Relaxed structures: Fm-3m KCl(110) on Fddd Sc2S3(001)

3 cells of KCl(110) on 2 of Sc2S3(001), with [1-1-2] along [100]; the film is strained by −3.4% and −3.9% in the plane and +3.0% along its normal. The learned potential PET-MAD placed the film on the substrate, for up to three pairs of terminations. DFT then relaxed up to 6 Å on each side of the interface, with the rest of the substrate held and the rest of the film rigid, and the same atoms of each slab alone.

The interface (27 Cl, 27 K, 48 S and 32 Sc atoms), relaxed in r2SCAN+rVV10:
134
Lattice="-4.2809 6.0181 0 -8.4602 -6.0181 0 0 0 56" pbc="T T F"
S -8.631 -1.587 7.586
S -2.26 -1.587 7.586
S -10.482 1.589 7.59
S -4.112 1.589 7.59
Sc -10.602 -3.004 7.851
Sc -4.231 -3.004 7.851
Sc -7.418 -3.007 9.326
Sc -5.329 3.011 9.326
Sc -9.556 0.003 9.363
Sc -3.186 0.003 9.363
S -11.659 -1.502 9.456
S -5.288 -1.502 9.456
S -7.459 1.504 9.456
S -1.088 1.504 9.456
S -6.328 -4.445 11.191
S -8.501 -1.571 11.191
S -4.239 1.573 11.191
S -6.412 4.447 11.191
Sc -4.231 -3.009 11.306
Sc -2.141 3.01 11.306
S -9.531 -4.447 13.127
Sc -7.415 -3.009 13.068
S -5.3 -1.571 13.127
S -7.441 1.571 13.127
Sc -5.326 3.009 13.068
S -3.211 4.447 13.127
S -6.379 -4.466 14.913
S -8.452 -1.552 14.913
Sc -6.371 0 14.861
Sc 0 0 14.861
S -4.289 1.552 14.913
S -6.362 4.467 14.913
Sc -4.23 -3.009 14.966
Sc -2.14 3.009 14.966
S -9.468 -4.535 16.7
S -5.363 -1.483 16.7
S -7.378 1.483 16.7
S -3.273 4.535 16.7
Sc -7.415 -3.009 16.759
Sc -5.326 3.009 16.759
S -6.408 -4.492 18.64
S -8.423 -1.526 18.64
Sc -6.371 0 18.581
Sc 0 0 18.581
S -4.318 1.526 18.64
S -6.333 4.492 18.64
S -5.334 -1.457 20.427
Sc -9.556 0 20.374
Sc -3.185 0 20.374
S -7.407 1.457 20.427
S -1.037 1.457 20.427
S -3.244 4.561 20.427
Sc -7.415 -3.009 20.48
Sc -5.326 3.009 20.48
S -8.486 -1.438 22.213
S -2.115 -1.438 22.213
S -10.626 1.438 22.213
S -4.255 1.438 22.213
Sc -6.371 0 22.272
Sc 0 0 22.272
S -11.656 -1.452 24.135
S -5.27 -1.44 24.104
Sc -9.56 -0.013 24.053
Sc -3.181 0.011 24.053
S -7.47 1.438 24.104
S -1.084 1.449 24.136
S -2.144 -1.502 25.929
Sc -6.37 -0.002 25.945
S -10.596 1.497 25.93
Sc -8.511 3.007 25.895
S -8.525 -1.464 25.963
S -4.215 1.46 25.966
Sc -2.14 3.007 25.967
Sc -4.28 6.016 25.97
S -5.291 -1.512 27.646
Sc -3.199 -0.085 27.646
Sc -9.54 0.076 27.644
S -7.45 1.507 27.65
S -11.545 -1.407 27.698
S -1.196 1.402 27.697
Cl -3.228 -0.633 30.145
Cl -9.506 0.599 30.149
K -7.928 -3.996 30.184
K -6.373 -0.018 30.197
K -4.805 3.968 30.185
Cl -2.139 2.988 30.773
K -8.505 2.989 32.342
Cl -7.015 -2.001 32.453
Cl -5.716 1.958 32.451
Cl -4.276 5.998 32.549
K -9.901 -1.022 32.718
K -2.831 0.977 32.718
K -7.749 -4.024 34.782
Cl -3.562 -1.111 34.791
K -6.364 -0.024 34.804
Cl -9.165 1.064 34.79
K -4.979 3.973 34.777
Cl -2.133 2.985 34.93
Cl -7.06 -2.031 37.088
K -9.897 -1.028 37.088
K -2.829 0.978 37.088
Cl -5.666 1.981 37.088
K -8.504 2.984 37.088
Cl -4.273 5.993 37.088
K -7.756 -4.037 39.362
Cl -3.526 -1.028 39.362
K -6.363 -0.025 39.362
Cl -9.2 0.978 39.362
Cl -2.133 2.984 39.362
K -4.97 3.987 39.362
Cl -7.06 -2.031 41.635
K -9.897 -1.028 41.635
K -2.829 0.978 41.635
Cl -5.666 1.981 41.635
K -8.504 2.984 41.635
Cl -4.273 5.993 41.635
K -7.756 -4.037 43.908
Cl -3.526 -1.028 43.908
K -6.363 -0.025 43.908
Cl -9.2 0.978 43.908
Cl -2.133 2.984 43.908
K -4.97 3.987 43.908
Cl -7.063 -2.026 46.197
K -9.901 -1.034 46.206
K -2.834 0.972 46.206
Cl -5.67 1.986 46.197
K -8.508 2.978 46.206
Cl -4.277 5.998 46.197
K -7.753 -4.033 48.373
Cl -3.529 -1.038 48.428
K -6.36 -0.021 48.373
Cl -9.203 0.968 48.428
Cl -2.135 2.974 48.428
K -4.967 3.992 48.373

The strained slab of Fm-3m KCl(110) alone (27 Cl and 27 K atoms), relaxed in r2SCAN+rVV10:
54
Lattice="-4.2809 6.0181 0 -8.4602 -6.0181 0 0 0 32" pbc="T T F"
Cl -3.529 -1.029 6.932
Cl -9.206 0.972 6.933
Cl -2.138 2.98 6.933
K -7.763 -4.048 7.007
K -6.371 -0.033 7.004
K -4.98 3.982 7.007
K -8.508 2.98 9.146
Cl -7.064 -2.037 9.192
K -9.898 -1.027 9.153
K -2.837 0.97 9.153
Cl -5.673 1.976 9.192
Cl -4.279 5.987 9.191
K -7.758 -4.044 11.477
Cl -3.528 -1.033 11.453
K -6.364 -0.033 11.477
Cl -9.201 0.974 11.453
Cl -2.135 2.98 11.451
K -4.972 3.978 11.477
Cl -7.059 -2.038 13.729
K -9.896 -1.035 13.729
K -2.829 0.971 13.729
Cl -5.666 1.974 13.729
K -8.503 2.977 13.729
Cl -4.273 5.986 13.729
K -7.755 -4.044 16.002
Cl -3.525 -1.035 16.002
K -6.362 -0.032 16.002
Cl -9.199 0.971 16.002
Cl -2.132 2.977 16.002
K -4.969 3.98 16.002
Cl -7.059 -2.038 18.275
K -9.896 -1.035 18.275
K -2.829 0.971 18.275
Cl -5.666 1.974 18.275
K -8.503 2.977 18.275
Cl -4.273 5.986 18.275
K -7.755 -4.044 20.548
Cl -3.525 -1.035 20.548
K -6.362 -0.032 20.548
Cl -9.199 0.971 20.548
Cl -2.132 2.977 20.548
K -4.969 3.98 20.548
Cl -7.062 -2.033 22.837
K -9.9 -1.04 22.846
K -2.833 0.966 22.846
Cl -5.669 1.979 22.837
K -8.507 2.972 22.846
Cl -4.276 5.992 22.837
K -7.752 -4.039 25.013
K -6.359 -0.027 25.013
K -4.966 3.985 25.013
Cl -3.528 -1.044 25.068
Cl -9.202 0.962 25.068
Cl -2.135 2.968 25.068
